Relaxed structures: I-42d AgInS2(110) on F-43m GaAs(110)

1 cell of AgInS2(110) on 2 of GaAs(110), with [1-1-1] along [1-1-2]; the film is strained by +0.6% and −3.9% in the plane and +1.5% along its normal. The learned potential PET-MAD placed the film on the substrate, for up to three pairs of terminations. DFT then relaxed up to 6 Å on each side of the interface, with the rest of the substrate held and the rest of the film rigid, and the same atoms of each slab alone.

The interface (11 Ag, 24 As, 24 Ga, 11 In and 22 S atoms), relaxed in r2SCAN+rVV10:
92
Lattice="3.9949 5.6497 0 -3.9949 5.6497 0 0 0 60.48" pbc="T T F"
As -0.008 1.229 7.343
As -0.008 6.878 7.343
Ga -2.005 8.071 8.012
Ga 1.99 8.071 8.012
Ga -0.001 0.015 9.497
Ga -0.001 5.665 9.497
As -2 4.246 9.597
As 1.995 4.246 9.597
As -0.001 1.387 11.562
As -0.001 7.037 11.562
Ga -1.998 8.46 11.594
Ga 1.997 8.46 11.594
Ga 0 0 13.576
As -1.998 4.237 13.576
As 1.997 4.237 13.576
Ga 0 5.65 13.576
As 0 1.412 15.573
Ga -1.997 2.825 15.573
Ga 1.997 2.825 15.573
As 0 7.062 15.573
Ga 0 0 17.571
As -1.998 4.237 17.571
As 1.997 4.237 17.571
Ga 0 5.65 17.571
As 0 1.412 19.568
Ga -1.997 2.825 19.568
Ga 1.997 2.825 19.568
As 0 7.062 19.568
Ga 0 0 21.566
As -1.998 4.237 21.566
As 1.997 4.237 21.566
Ga 0 5.65 21.566
As 0 1.412 23.563
Ga -1.997 2.825 23.563
Ga 1.997 2.825 23.563
As 0 7.062 23.563
As -2.002 4.239 25.546
As 1.996 4.246 25.549
Ga 0.003 0.004 25.561
Ga -0.008 5.654 25.573
Ga -2.006 8.459 27.521
As -0.019 1.425 27.555
Ga -1.999 2.863 27.559
As 0.008 7.073 27.587
As 2.009 4.262 29.495
Ga -0.083 5.543 29.504
Ga -3.921 5.605 29.505
As -2.022 4.141 29.597
S 0.004 1.085 31.516
In -2.076 8.278 31.503
S -0.054 6.738 31.588
Ag 1.999 8.272 31.6
Ag -0.11 11.092 33.641
S 1.921 3.843 33.663
In -0.066 5.285 33.66
S -2.083 3.892 33.781
S -0.046 6.674 35.704
S -0.107 1.04 35.846
Ag -2.066 8.193 35.828
In 1.917 8.159 35.812
S -2.113 3.887 37.853
Ag -0.092 5.406 37.914
In -0.099 10.994 37.907
S 1.923 3.875 37.956
S -0.075 1.052 39.968
In -2.094 8.169 40.017
Ag 1.906 8.233 40.007
S -0.115 6.711 40.072
S 1.882 3.887 42.071
In -0.099 5.344 42.125
Ag -0.092 11.055 42.132
S -2.072 3.875 42.174
S -0.075 6.702 44.186
Ag -2.089 8.233 44.225
In 1.901 8.169 44.235
S -0.115 1.062 44.29
S -2.113 3.887 46.288
Ag -0.092 5.406 46.35
In -0.099 10.994 46.343
S 1.923 3.875 46.392
In -2.069 8.158 48.433
Ag 1.908 8.178 48.396
S -0.047 1.019 48.45
S -0.125 6.664 48.517
S 1.94 4.005 50.398
S -2.224 3.869 50.563
In -0.191 5.244 50.557
Ag 3.892 5.686 50.844
Ag -2.246 7.818 52.015
In 2.007 7.65 52.121
S -0.108 6.569 52.618
S -0.094 1.04 53.144

The strained slab of I-42d AgInS2(110) alone (11 Ag, 11 In and 22 S atoms), relaxed in r2SCAN+rVV10:
44
Lattice="3.9949 5.6497 0 -3.9949 5.6497 0 0 0 35.84" pbc="T T F"
S -0.101 1.063 6.894
S -0.088 6.599 7.444
In -2.209 7.669 7.933
Ag 2.065 7.844 8.039
Ag 3.905 5.693 9.193
S 2.028 3.887 9.494
In 0.002 5.268 9.5
S -2.131 4.025 9.653
S -0.063 6.681 11.543
S -0.154 1.03 11.6
In 1.88 8.18 11.618
Ag -2.108 8.181 11.651
S -2.121 3.906 13.655
Ag -0.1 5.425 13.716
In -0.106 11.013 13.709
S 1.915 3.894 13.758
S -0.082 1.071 15.77
In -2.102 8.188 15.819
Ag 1.898 8.252 15.809
S -0.122 6.73 15.874
S 1.874 3.906 17.872
In -0.106 5.363 17.927
Ag -0.1 11.075 17.934
S -2.079 3.894 17.976
S -0.082 6.721 19.988
In 1.893 8.188 20.037
Ag -2.097 8.252 20.027
S -0.122 1.081 20.092
S -2.121 3.906 22.09
In -0.106 11.013 22.145
S 1.915 3.894 22.193
Ag -0.1 5.425 22.152
In -2.077 8.177 24.235
Ag 1.901 8.198 24.198
S -0.055 1.039 24.252
S -0.133 6.683 24.319
S 1.933 4.024 26.2
S -2.232 3.888 26.364
In -0.199 5.264 26.359
Ag 3.884 5.705 26.646
Ag -2.254 7.837 27.817
In 1.999 7.669 27.922
S -0.116 6.588 28.42
S -0.101 1.06 28.946
